Relaxed structures from a DFT study of these cases:
- a 2-atom Mo cluster on bare α-Al2O3(0001)
- a single Mo adatom on bare α-Al2O3(0001)
- a 3-atom Mo cluster on bare α-Al2O3(0001)
- a 4-atom Mo cluster on bare α-Al2O3(0001)
- a 5-atom Mo cluster on bare α-Al2O3(0001)
- a 6-atom Mo cluster on bare α-Al2O3(0001)

They can include metastable forms and reference structures, such as a clean host or a free molecule. Learned potentials proposed many of the starting structures, and made any amorphous part.

A slab (Al56Mo4O84), relaxed in PBEsol with the first 35 atoms held:
144
Lattice="12.5758 0 0 -6.2879 10.891 0 0 0 25.3" pbc="T T F"
Al 0.001 0 2
Al 8.085 1.556 2
Al 3.594 3.112 2
Al -0.897 4.668 2
Al 7.187 6.224 2
Al 2.696 7.78 2
Al -1.796 9.336 2
O 11.002 0.59 2.137
O 1.299 1.069 2.137
O 3.871 1.453 2.137
O 6.511 2.146 2.137
O 9.383 2.625 2.137
O -0.621 3.009 2.137
O 2.019 3.702 2.137
O 4.892 4.181 2.137
O 7.464 4.565 2.137
O -2.472 5.258 2.137
O 0.401 5.737 2.137
O 2.972 6.121 2.137
O 5.612 6.814 2.137
O -4.091 7.293 2.137
O -1.519 7.677 2.137
O 1.121 8.369 2.137
O 3.994 8.848 2.137
O 6.565 9.233 2.137
O -3.37 9.925 2.137
O -0.498 10.404 2.137
O 2.074 10.789 2.137
Al 5.39 1.038 3.002
Al 0.899 2.593 3.002
Al 8.984 4.149 3.002
Al 4.492 5.705 3.002
Al 0.001 7.261 3.002
Al -4.49 8.817 3.002
Al 3.594 10.373 3.002
Al 2.692 0.514 3.295
Al 10.781 2.071 3.296
Al 6.295 3.629 3.299
Al 1.794 5.189 3.286
Al -2.696 6.743 3.294
Al 5.395 8.302 3.297
Al 0.898 9.858 3.297
O 4.276 0.074 4.298
O 6.791 0.572 4.3
O 9.598 0.933 4.294
O -0.218 1.61 4.288
O 2.294 2.1 4.281
O 5.102 2.514 4.319
O 7.866 3.176 4.297
O 10.376 3.668 4.273
O 0.621 4.039 4.268
O 3.392 4.727 4.295
O 5.89 5.225 4.302
O 8.697 5.602 4.292
O -1.113 6.298 4.264
O 1.417 6.788 4.289
O 4.204 7.16 4.292
O 6.964 7.828 4.306
O -3.095 8.339 4.291
O -0.282 8.721 4.295
O 2.48 9.412 4.286
O 4.996 9.891 4.294
O -4.779 10.256 4.286
Al -0.901 4.669 5.115
Al 8.097 1.563 5.202
Al 3.561 3.088 5.181
Al 7.202 6.209 5.217
Al 2.694 7.813 5.188
Al -1.803 9.34 5.195
Al -6.281 10.88 5.199
Al 4.506 5.718 5.531
Al 5.4 1.046 5.613
Al 0.881 2.565 5.622
Al 8.986 4.145 5.633
Al -0.003 7.285 5.614
Al -4.495 8.813 5.603
Al 3.602 10.382 5.605
O -0.641 3.22 6.439
O 2.222 3.59 6.432
O 0.217 5.627 6.401
O 8.382 0.101 6.518
O 11.178 0.477 6.515
O 1.116 0.943 6.472
O 3.889 1.69 6.505
O 6.684 2.052 6.527
O 9.213 2.522 6.5
O 7.475 4.779 6.501
O -2.273 5.174 6.452
O 3.009 6.302 6.503
O 5.747 6.673 6.542
O 8.3 7.191 6.516
O -1.521 7.888 6.476
O 1.324 8.248 6.49
O 3.807 8.76 6.498
O 6.578 9.423 6.511
O -3.204 9.807 6.511
O -0.676 10.313 6.502
O 4.682 4.224 6.668
Al 1.765 5.178 7.294
Al 2.676 0.524 7.52
Al 10.811 2.089 7.522
Al -2.674 6.736 7.471
Al 5.392 8.296 7.539
Al 0.899 9.839 7.52
Al 6.337 3.632 7.584
Al -0.894 4.66 7.642
Al 0.013 0.025 7.802
Al 8.111 1.571 7.8
Al 3.536 3.084 7.832
Al 7.242 6.186 7.845
Al 2.677 7.778 7.804
Al -1.772 9.313 7.791
Al 4.516 5.648 8.262
O 0.666 4.165 8.443
O 2.409 1.99 8.639
O -1.191 6.194 8.61
O 1.506 6.634 8.624
O 4.205 7.311 8.608
O -0.255 8.901 8.642
O -2.2 10.849 8.65
O 6.985 0.447 8.663
O 9.631 1.167 8.679
O -0.373 1.555 8.653
O 5.093 2.703 8.677
O 7.727 3.08 8.695
O -1.973 3.623 8.658
O 3.102 4.665 8.713
O 6.094 5.106 8.689
O 8.794 5.761 8.666
O 6.803 7.728 8.664
O -2.885 8.188 8.662
Al -4.47 8.807 8.726
O 2.294 9.29 8.687
O 5.182 9.778 8.669
Al 3.6 10.38 8.737
O -4.763 10.474 8.675
Al 5.396 1.033 8.758
Al 9.008 4.114 9.183
Al 0.891 2.55 9.306
Al 0.028 7.352 9.347
Mo 1.406 4.989 10.18
Mo -1.316 5.358 10.536
Mo 0.387 3.973 11.864
Mo 0.018 6.369 11.934

A slab (Al56Mo4O84), relaxed in rev-vdW-DF2 with the first 35 atoms held:
144
Lattice="12.5758 0 0 -6.2879 10.891 0 0 0 25.3" pbc="T T F"
Al 0.001 0 2
Al 8.085 1.556 2
Al 3.594 3.112 2
Al -0.897 4.668 2
Al 7.187 6.224 2
Al 2.696 7.78 2
Al -1.796 9.336 2
O 11.002 0.59 2.137
O 1.299 1.069 2.137
O 3.871 1.453 2.137
O 6.511 2.146 2.137
O 9.383 2.625 2.137
O -0.621 3.009 2.137
O 2.019 3.702 2.137
O 4.892 4.181 2.137
O 7.464 4.565 2.137
O -2.472 5.258 2.137
O 0.401 5.737 2.137
O 2.972 6.121 2.137
O 5.612 6.814 2.137
O -4.091 7.293 2.137
O -1.519 7.677 2.137
O 1.121 8.369 2.137
O 3.994 8.848 2.137
O 6.565 9.233 2.137
O -3.37 9.925 2.137
O -0.498 10.404 2.137
O 2.074 10.789 2.137
Al 5.39 1.038 3.002
Al 0.899 2.593 3.002
Al 8.984 4.149 3.002
Al 4.492 5.705 3.002
Al 0.001 7.261 3.002
Al -4.49 8.817 3.002
Al 3.594 10.373 3.002
Al 2.692 0.514 3.303
Al 10.78 2.071 3.303
Al 6.294 3.629 3.307
Al 1.795 5.189 3.294
Al -2.696 6.744 3.301
Al 5.395 8.302 3.306
Al 0.898 9.858 3.305
O 4.275 0.074 4.305
O 6.791 0.571 4.308
O 9.598 0.934 4.303
O -0.218 1.61 4.298
O 2.294 2.101 4.29
O 5.102 2.516 4.328
O 7.867 3.175 4.306
O 10.379 3.668 4.283
O 0.62 4.042 4.278
O 3.39 4.726 4.307
O 5.892 5.224 4.314
O 8.698 5.602 4.301
O -1.113 6.297 4.275
O 1.417 6.787 4.299
O 4.205 7.159 4.302
O 6.964 7.828 4.315
O -3.093 8.34 4.3
O -0.283 8.721 4.304
O 2.478 9.41 4.296
O 4.996 9.89 4.303
O -4.779 10.259 4.296
Al -0.901 4.67 5.13
Al 8.095 1.562 5.213
Al 3.561 3.088 5.192
Al 7.203 6.21 5.227
Al 2.695 7.811 5.199
Al -1.803 9.343 5.205
Al 6.292 10.88 5.21
Al 5.4 1.047 5.633
Al 0.882 2.564 5.636
Al 8.987 4.143 5.648
Al 4.507 5.717 5.556
Al -0.004 7.286 5.629
Al -4.494 8.814 5.625
Al 3.6 10.382 5.627
O 0.216 5.629 6.425
O 8.375 0.102 6.533
O 11.18 0.48 6.529
O 1.119 0.944 6.493
O 3.885 1.69 6.52
O 6.686 2.054 6.54
O 9.216 2.52 6.519
O -0.637 3.219 6.463
O 2.219 3.591 6.455
O 7.477 4.776 6.519
O -2.274 5.172 6.474
O 3.003 6.301 6.522
O 8.304 7.188 6.531
O -1.521 7.885 6.499
O 1.32 8.251 6.51
O 3.808 8.754 6.513
O 6.572 9.425 6.526
O -3.199 9.813 6.527
O -0.676 10.311 6.516
O 5.754 6.679 6.559
O 4.687 4.218 6.69
Al 1.763 5.177 7.319
Al 2.678 0.522 7.536
Al 10.809 2.086 7.541
Al -2.674 6.736 7.491
Al 0.897 9.844 7.534
Al 6.339 3.628 7.597
Al 5.393 8.298 7.55
Al -0.896 4.659 7.671
Al 0.01 0.021 7.82
Al 8.11 1.567 7.819
Al 2.677 7.779 7.823
Al -1.774 9.318 7.809
Al 3.54 3.079 7.851
Al 7.247 6.189 7.863
Al 4.519 5.644 8.343
O 0.663 4.167 8.487
O -1.19 6.194 8.646
O 4.205 7.313 8.638
O 6.98 0.451 8.693
O 9.628 1.157 8.709
O -0.374 1.55 8.681
O 2.41 1.99 8.666
O 5.093 2.697 8.71
O 7.729 3.077 8.717
O -1.98 3.622 8.685
O 3.107 4.657 8.748
O 6.105 5.105 8.719
O 8.795 5.759 8.695
O 1.507 6.638 8.655
O 6.808 7.731 8.693
O -2.887 8.195 8.695
O -0.257 8.906 8.664
O 2.297 9.292 8.716
O 5.178 9.779 8.698
O -4.765 10.467 8.702
O -2.195 10.852 8.682
Al -4.469 8.806 8.846
Al 5.396 1.033 8.867
Al 3.6 10.377 8.854
Al 9.002 4.112 9.229
Al 0.891 2.544 9.334
Al 0.028 7.358 9.368
Mo 1.412 4.99 10.242
Mo -1.323 5.365 10.596
Mo 0.39 3.96 11.927
Mo 0.014 6.397 11.986

A slab (Al56Mo5O84, net moment 2 μB), relaxed in r2SCAN+rVV10 with the first 35 atoms held:
145
Lattice="12.5758 0 0 -6.2879 10.891 0 0 0 25.3" pbc="T T F"
Al 0.001 0 2
Al 8.085 1.556 2
Al 3.594 3.112 2
Al -0.897 4.668 2
Al 7.187 6.224 2
Al 2.696 7.78 2
Al -1.796 9.336 2
O 11.002 0.59 2.137
O 1.299 1.069 2.137
O 3.871 1.453 2.137
O 6.511 2.146 2.137
O 9.383 2.625 2.137
O -0.621 3.009 2.137
O 2.019 3.702 2.137
O 4.892 4.181 2.137
O 7.464 4.565 2.137
O -2.472 5.258 2.137
O 0.401 5.737 2.137
O 2.972 6.121 2.137
O 5.612 6.814 2.137
O -4.091 7.293 2.137
O -1.519 7.677 2.137
O 1.121 8.369 2.137
O 3.994 8.848 2.137
O 6.565 9.233 2.137
O -3.37 9.925 2.137
O -0.498 10.404 2.137
O 2.074 10.789 2.137
Al 5.39 1.038 3.002
Al 0.899 2.593 3.002
Al 8.984 4.149 3.002
Al 4.492 5.705 3.002
Al 0.001 7.261 3.002
Al -4.49 8.817 3.002
Al 3.594 10.373 3.002
Al 2.695 0.516 3.283
Al 10.782 2.072 3.285
Al 6.29 3.632 3.28
Al 1.795 5.188 3.278
Al -2.693 6.744 3.287
Al 5.391 8.298 3.285
Al 0.897 9.855 3.286
O 4.276 0.059 4.287
O 6.79 0.555 4.282
O 9.591 0.94 4.29
O -0.217 1.616 4.285
O 2.295 2.109 4.26
O 5.107 2.484 4.265
O 7.877 3.175 4.284
O 10.382 3.671 4.284
O 0.607 4.047 4.276
O 3.378 4.739 4.258
O 5.903 5.232 4.279
O 8.699 5.602 4.287
O -1.116 6.282 4.288
O 1.395 6.792 4.281
O 4.21 7.162 4.282
O 6.975 7.845 4.28
O -3.086 8.34 4.288
O -0.287 8.71 4.287
O 2.474 9.399 4.29
O 4.993 9.896 4.284
O -4.776 10.263 4.283
Al 3.591 3.11 5.105
Al 8.077 1.552 5.176
Al -0.898 4.659 5.175
Al 7.19 6.238 5.178
Al 2.695 7.783 5.176
Al -1.792 9.334 5.19
Al -6.284 10.885 5.18
Al 5.384 1.024 5.612
Al 0.888 2.576 5.605
Al 8.996 4.153 5.57
Al 4.498 5.722 5.598
Al -0.009 7.271 5.582
Al -4.487 8.817 5.591
Al 3.594 10.374 5.593
O 6.7 2.042 6.448
O 2.208 3.595 6.399
O 4.712 4.067 6.402
O 2.957 6.349 6.429
O 8.37 0.11 6.483
O 11.177 0.48 6.478
O 1.124 0.956 6.462
O 3.855 1.673 6.452
O 9.191 2.568 6.533
O -0.612 3.235 6.47
O 7.485 4.765 6.484
O -2.302 5.138 6.497
O 0.224 5.645 6.476
O 5.81 6.687 6.478
O 8.303 7.2 6.487
O -1.505 7.883 6.493
O 1.274 8.23 6.534
O 3.804 8.754 6.479
O 6.584 9.431 6.494
O -3.192 9.819 6.495
O -0.688 10.295 6.477
Al 6.272 3.632 7.332
Al 1.816 5.173 7.321
Al 2.7 0.527 7.452
Al 10.806 2.07 7.492
Al -2.689 6.751 7.485
Al 5.387 8.283 7.488
Al 0.888 9.865 7.498
Al 3.575 3.131 7.631
Al 0.016 0.018 7.765
Al 8.057 1.545 7.772
Al -0.853 4.647 7.768
Al 7.161 6.21 7.778
Al 2.72 7.753 7.776
Al -1.793 9.385 7.789
O 5.115 2.669 8.525
O 3.24 4.71 8.45
O 4.109 0.053 8.645
O 6.933 0.454 8.606
O 9.592 1.141 8.629
O -0.388 1.534 8.604
O 2.416 2.06 8.599
O -1.978 3.557 8.646
Al 9.008 4.132 8.633
O 0.718 4.21 8.6
O 6.019 5.05 8.636
O 8.7 5.795 8.615
O -1.269 6.182 8.616
O 4.239 7.326 8.586
O 6.788 7.733 8.648
O -2.91 8.243 8.632
O 2.302 9.288 8.631
O 5.176 9.786 8.622
O -4.746 10.489 8.635
O 7.641 3.097 8.662
O 1.593 6.61 8.708
Al 0.011 7.275 8.749
O -0.282 8.934 8.656
Al -4.495 8.818 8.763
Al 3.596 10.37 8.773
Al 5.439 1.002 9.264
Al 0.78 2.57 9.314
Al 4.504 5.76 9.263
Mo 5.728 3.451 10.38
Mo 2.174 4.718 10.354
Mo 3.207 2.205 10.538
Mo 4.189 4.529 11.613
Mo 1.641 2.902 11.87

A slab (Al56Mo5O84), relaxed in r2SCAN+rVV10 with the first 35 atoms held:
145
Lattice="12.5758 0 0 -6.2879 10.891 0 0 0 25.3" pbc="T T F"
Al 0.001 0 2
Al 8.085 1.556 2
Al 3.594 3.112 2
Al -0.897 4.668 2
Al 7.187 6.224 2
Al 2.696 7.78 2
Al -1.796 9.336 2
O 11.002 0.59 2.137
O 1.299 1.069 2.137
O 3.871 1.453 2.137
O 6.511 2.146 2.137
O 9.383 2.625 2.137
O -0.621 3.009 2.137
O 2.019 3.702 2.137
O 4.892 4.181 2.137
O 7.464 4.565 2.137
O -2.472 5.258 2.137
O 0.401 5.737 2.137
O 2.972 6.121 2.137
O 5.612 6.814 2.137
O -4.091 7.293 2.137
O -1.519 7.677 2.137
O 1.121 8.369 2.137
O 3.994 8.848 2.137
O 6.565 9.233 2.137
O -3.37 9.925 2.137
O -0.498 10.404 2.137
O 2.074 10.789 2.137
Al 5.39 1.038 3.002
Al 0.899 2.593 3.002
Al 8.984 4.149 3.002
Al 4.492 5.705 3.002
Al 0.001 7.261 3.002
Al -4.49 8.817 3.002
Al 3.594 10.373 3.002
Al 2.694 0.514 3.274
Al 10.78 2.077 3.287
Al 6.294 3.626 3.281
Al 1.79 5.188 3.284
Al -2.694 6.741 3.287
Al 5.395 8.301 3.288
Al 0.899 9.857 3.284
O 4.283 0.063 4.267
O 6.794 0.569 4.287
O 9.591 0.938 4.287
O -0.225 1.62 4.271
O 2.293 2.114 4.258
O 5.107 2.508 4.273
O 7.87 3.177 4.281
O 10.38 3.675 4.28
O 0.611 4.05 4.28
O 3.389 4.737 4.278
O 5.897 5.236 4.296
O 8.698 5.596 4.28
O -1.102 6.282 4.285
O 1.428 6.779 4.308
O 4.198 7.155 4.303
O 6.957 7.826 4.301
O -3.091 8.327 4.274
O -0.274 8.704 4.278
O 2.476 9.406 4.284
O 4.986 9.892 4.279
O -4.786 10.255 4.266
Al 3.575 3.104 5.122
Al 8.089 1.57 5.188
Al -0.904 4.664 5.188
Al 7.215 6.207 5.207
Al 2.699 7.819 5.198
Al -1.79 9.326 5.151
Al 6.28 10.884 5.155
Al 4.506 5.706 5.524
Al 5.421 1.032 5.602
Al 0.872 2.609 5.605
Al 8.991 4.148 5.591
Al 0.008 7.247 5.597
Al -4.512 8.794 5.613
Al 3.588 10.387 5.599
O 1.104 0.944 6.393
O 3.882 1.687 6.394
O 2.211 3.594 6.436
O -3.184 9.814 6.409
O 8.357 0.111 6.486
O 11.169 0.485 6.48
O 6.68 2.057 6.482
O 9.191 2.541 6.501
O -0.635 3.232 6.455
O 4.719 4.123 6.527
O 7.486 4.764 6.496
O -2.305 5.149 6.491
O 0.23 5.636 6.497
O 8.278 7.172 6.474
O -1.509 7.876 6.472
O 1.311 8.234 6.5
O 3.8 8.766 6.491
O 6.567 9.454 6.488
O -0.692 10.291 6.459
O 3.078 6.251 6.605
O 5.739 6.678 6.562
Al 2.697 0.522 7.208
Al 10.802 2.083 7.498
Al 6.302 3.626 7.502
Al 1.769 5.13 7.546
Al -2.708 6.751 7.49
Al 0.873 9.877 7.494
Al 5.425 8.342 7.558
Al 0.009 0.038 7.739
Al 3.56 3.072 7.671
Al -1.816 9.335 7.727
Al 8.054 1.549 7.776
Al -0.885 4.646 7.779
Al 7.194 6.256 7.835
Al 2.701 7.802 7.815
Al 4.463 5.728 8.206
O 2.368 1.95 8.443
O 4.073 0.037 8.533
O 6.913 0.458 8.612
O 9.593 1.151 8.634
O -0.351 1.562 8.581
O -2.022 3.557 8.642
O 0.624 4.191 8.628
O 6.027 5.106 8.61
O -1.297 6.188 8.627
O 1.573 6.663 8.646
O 4.236 7.382 8.63
O -2.945 8.249 8.577
O -0.302 8.929 8.626
O 2.286 9.33 8.649
O -4.71 10.459 8.583
O 5.02 2.619 8.679
O 7.656 3.071 8.661
Al 8.972 4.138 8.722
O 3.236 4.563 8.657
O 8.711 5.806 8.66
O 6.856 7.811 8.67
O 5.192 9.832 8.654
Al -0.006 7.265 8.757
Al 3.6 10.389 8.779
Al -4.43 8.813 9.246
Al 5.413 0.962 9.285
Al 0.887 2.591 9.265
Mo 2.65 0.524 10.099
Mo 4.057 2.937 10.677
Mo 2.049 2.232 11.81
Mo 4.675 1.225 11.932
Mo -3.709 10.855 12.267

A slab (Al56Mo5O84), relaxed in r2SCAN+rVV10 with the first 35 atoms held:
145
Lattice="12.5758 0 0 -6.2879 10.891 0 0 0 25.3" pbc="T T F"
Al 0.001 0 2
Al 8.085 1.556 2
Al 3.594 3.112 2
Al -0.897 4.668 2
Al 7.187 6.224 2
Al 2.696 7.78 2
Al -1.796 9.336 2
O 11.002 0.59 2.137
O 1.299 1.069 2.137
O 3.871 1.453 2.137
O 6.511 2.146 2.137
O 9.383 2.625 2.137
O -0.621 3.009 2.137
O 2.019 3.702 2.137
O 4.892 4.181 2.137
O 7.464 4.565 2.137
O -2.472 5.258 2.137
O 0.401 5.737 2.137
O 2.972 6.121 2.137
O 5.612 6.814 2.137
O -4.091 7.293 2.137
O -1.519 7.677 2.137
O 1.121 8.369 2.137
O 3.994 8.848 2.137
O 6.565 9.233 2.137
O -3.37 9.925 2.137
O -0.498 10.404 2.137
O 2.074 10.789 2.137
Al 5.39 1.038 3.002
Al 0.899 2.593 3.002
Al 8.984 4.149 3.002
Al 4.492 5.705 3.002
Al 0.001 7.261 3.002
Al -4.49 8.817 3.002
Al 3.594 10.373 3.002
Al 2.693 0.516 3.285
Al 10.78 2.073 3.286
Al 6.294 3.627 3.286
Al 1.793 5.188 3.277
Al -2.694 6.744 3.282
Al 5.394 8.303 3.284
Al 0.898 9.857 3.286
O 4.275 0.07 4.291
O 6.79 0.569 4.288
O 9.596 0.931 4.284
O -0.217 1.614 4.284
O 2.294 2.105 4.274
O 5.1 2.511 4.303
O 7.868 3.175 4.286
O 10.381 3.669 4.269
O 0.617 4.041 4.268
O 3.391 4.724 4.284
O 5.891 5.229 4.287
O 8.7 5.602 4.278
O -1.111 6.294 4.264
O 1.416 6.785 4.283
O 4.203 7.159 4.279
O 6.962 7.829 4.295
O -3.096 8.344 4.281
O -0.284 8.719 4.284
O 2.482 9.407 4.273
O 4.997 9.894 4.285
O -4.781 10.26 4.279
Al -0.901 4.668 5.124
Al 8.093 1.558 5.187
Al 3.564 3.089 5.168
Al 7.205 6.207 5.188
Al 2.695 7.811 5.171
Al -1.801 9.34 5.185
Al -6.284 10.885 5.186
Al 4.504 5.715 5.51
Al 5.4 1.042 5.601
Al 0.881 2.571 5.616
Al 8.986 4.137 5.62
Al 0 7.283 5.604
Al -4.497 8.822 5.586
Al 3.598 10.383 5.594
O 2.215 3.595 6.426
O -2.276 5.158 6.441
O 0.208 5.628 6.413
O -1.528 7.896 6.447
O 8.377 0.1 6.494
O 11.183 0.48 6.491
O 1.118 0.946 6.456
O 3.885 1.689 6.478
O 6.687 2.046 6.491
O 9.216 2.515 6.477
O -0.633 3.23 6.455
O 7.476 4.784 6.465
O 3.015 6.3 6.476
O 5.74 6.672 6.524
O 8.297 7.196 6.479
O 1.326 8.251 6.464
O 3.81 8.759 6.472
O 6.575 9.43 6.49
O -3.207 9.802 6.506
O -0.678 10.307 6.486
O 4.693 4.209 6.615
Al 1.767 5.181 7.29
Al -2.681 6.74 7.393
Al 2.684 0.525 7.495
Al 10.806 2.078 7.48
Al 6.338 3.627 7.535
Al 5.391 8.311 7.508
Al 0.898 9.834 7.5
Al -0.905 4.678 7.67
Al 0.013 0.039 7.779
Al 8.112 1.568 7.772
Al 3.55 3.087 7.795
Al 7.238 6.195 7.796
Al 2.681 7.781 7.766
Al -1.762 9.306 7.782
Al 4.536 5.669 8.22
O 0.658 4.195 8.509
O 6.978 0.448 8.63
O 9.632 1.148 8.646
O -0.362 1.575 8.627
O 2.422 1.998 8.601
O 5.098 2.691 8.634
O 7.72 3.083 8.627
O -2.022 3.588 8.643
O 3.146 4.675 8.647
O 6.101 5.109 8.637
O 8.783 5.769 8.608
O -1.244 6.25 8.552
O 1.516 6.631 8.554
O 4.207 7.32 8.573
O 6.812 7.739 8.616
O -0.247 8.866 8.613
O 5.178 9.796 8.636
O -4.766 10.48 8.648
O -2.184 10.848 8.627
O -2.902 8.19 8.656
Al -4.479 8.822 8.738
O 2.303 9.29 8.652
Al 5.4 1.034 8.786
Al 3.597 10.373 8.778
Al 0.925 2.541 9.3
Al 8.912 4.136 9.267
Al 0.061 7.303 9.312
Mo 1.553 5.009 10.23
Mo -2.077 6.024 10.517
Mo -1.444 3.906 10.723
Mo -0.165 6.143 11.832
Mo 0.804 3.772 11.878

A slab (Al56Mo5O84, net moment 2 μB), relaxed in r2SCAN+rVV10 with the first 35 atoms held:
145
Lattice="12.5758 0 0 -6.2879 10.891 0 0 0 25.3" pbc="T T F"
Al 0.001 0 2
Al 8.085 1.556 2
Al 3.594 3.112 2
Al -0.897 4.668 2
Al 7.187 6.224 2
Al 2.696 7.78 2
Al -1.796 9.336 2
O 11.002 0.59 2.137
O 1.299 1.069 2.137
O 3.871 1.453 2.137
O 6.511 2.146 2.137
O 9.383 2.625 2.137
O -0.621 3.009 2.137
O 2.019 3.702 2.137
O 4.892 4.181 2.137
O 7.464 4.565 2.137
O -2.472 5.258 2.137
O 0.401 5.737 2.137
O 2.972 6.121 2.137
O 5.612 6.814 2.137
O -4.091 7.293 2.137
O -1.519 7.677 2.137
O 1.121 8.369 2.137
O 3.994 8.848 2.137
O 6.565 9.233 2.137
O -3.37 9.925 2.137
O -0.498 10.404 2.137
O 2.074 10.789 2.137
Al 5.39 1.038 3.002
Al 0.899 2.593 3.002
Al 8.984 4.149 3.002
Al 4.492 5.705 3.002
Al 0.001 7.261 3.002
Al -4.49 8.817 3.002
Al 3.594 10.373 3.002
Al 2.692 0.521 3.287
Al 10.782 2.075 3.286
Al 6.289 3.627 3.278
Al 1.793 5.183 3.285
Al -2.694 6.739 3.285
Al 5.393 8.303 3.287
Al 0.902 9.856 3.276
O 4.265 0.071 4.279
O 6.782 0.556 4.254
O 9.602 0.93 4.259
O -0.211 1.622 4.285
O 2.291 2.117 4.278
O 5.088 2.502 4.283
O 7.872 3.179 4.263
O 10.387 3.67 4.282
O 0.606 4.057 4.295
O 3.378 4.73 4.281
O 5.892 5.24 4.285
O 8.707 5.603 4.272
O -1.103 6.286 4.286
O 1.417 6.784 4.29
O 4.21 7.154 4.283
O 6.964 7.829 4.303
O -3.079 8.33 4.304
O -0.296 8.701 4.281
O 2.476 9.389 4.275
O 4.999 9.895 4.287
O -4.778 10.261 4.29
Al 8.088 1.554 5.115
Al 0.003 0.008 5.193
Al 3.563 3.104 5.187
Al -0.91 4.663 5.205
Al 7.22 6.207 5.179
Al 2.717 7.792 5.189
Al -1.802 9.354 5.179
Al 4.487 5.708 5.524
Al 0.005 7.244 5.528
Al 5.37 1.044 5.599
Al 0.886 2.598 5.605
Al 9.004 4.138 5.619
Al -4.498 8.815 5.61
Al 3.618 10.381 5.614
O 8.357 0.116 6.398
O 6.697 2.038 6.396
O 7.459 4.783 6.428
O -0.697 10.282 6.415
O 11.182 0.502 6.478
O 1.119 0.982 6.499
O 3.879 1.694 6.484
O 9.198 2.494 6.451
O -0.621 3.227 6.501
O 2.19 3.59 6.481
O 4.716 4.119 6.49
O -2.284 5.148 6.46
O 0.222 5.691 6.525
O 3.033 6.308 6.513
O 8.285 7.184 6.489
O 1.272 8.247 6.475
O 3.785 8.748 6.467
O 6.563 9.438 6.491
O -3.18 9.801 6.486
O 5.704 6.643 6.598
O -1.415 7.844 6.597
Al 6.314 3.608 7.315
Al 0.893 9.889 7.301
Al 2.713 0.531 7.508
Al 10.744 2.078 7.51
Al 1.796 5.177 7.528
Al -2.715 6.695 7.538
Al 5.367 8.35 7.541
Al 8.087 1.524 7.657
Al 12.547 0.013 7.779
Al 3.617 3.095 7.798
Al -0.961 4.633 7.817
Al 7.217 6.197 7.802
Al 2.7 7.834 7.803
Al -1.79 9.387 7.803
Al 4.508 5.755 8.278
Al -0.047 7.252 8.304
O 6.878 0.437 8.461
O 7.694 3.09 8.493
O 4.128 0.027 8.612
O 5.198 2.677 8.629
O 10.466 3.546 8.639
O 0.605 4.242 8.636
O 3.233 4.649 8.591
O 6.062 5.06 8.639
O 8.712 5.744 8.619
O -1.318 6.173 8.643
O 1.551 6.71 8.579
O 4.203 7.399 8.643
O 6.796 7.743 8.637
O -2.916 8.242 8.631
O -0.217 8.951 8.65
O 2.288 9.421 8.565
O 5.13 9.819 8.626
O -4.773 10.482 8.63
O 9.545 1.108 8.668
O -0.422 1.539 8.653
O 2.481 2.015 8.66
Al 0.896 2.59 8.798
Al -4.493 8.824 8.814
Al 5.377 1.02 9.315
Al 8.972 4.164 9.317
Al 3.646 10.344 9.348
Mo 6.628 3.335 10.275
Mo 1.075 10.178 10.265
Mo 8.779 1.515 10.814
Mo 6.626 1.478 11.658
Mo 2.686 10.42 11.887
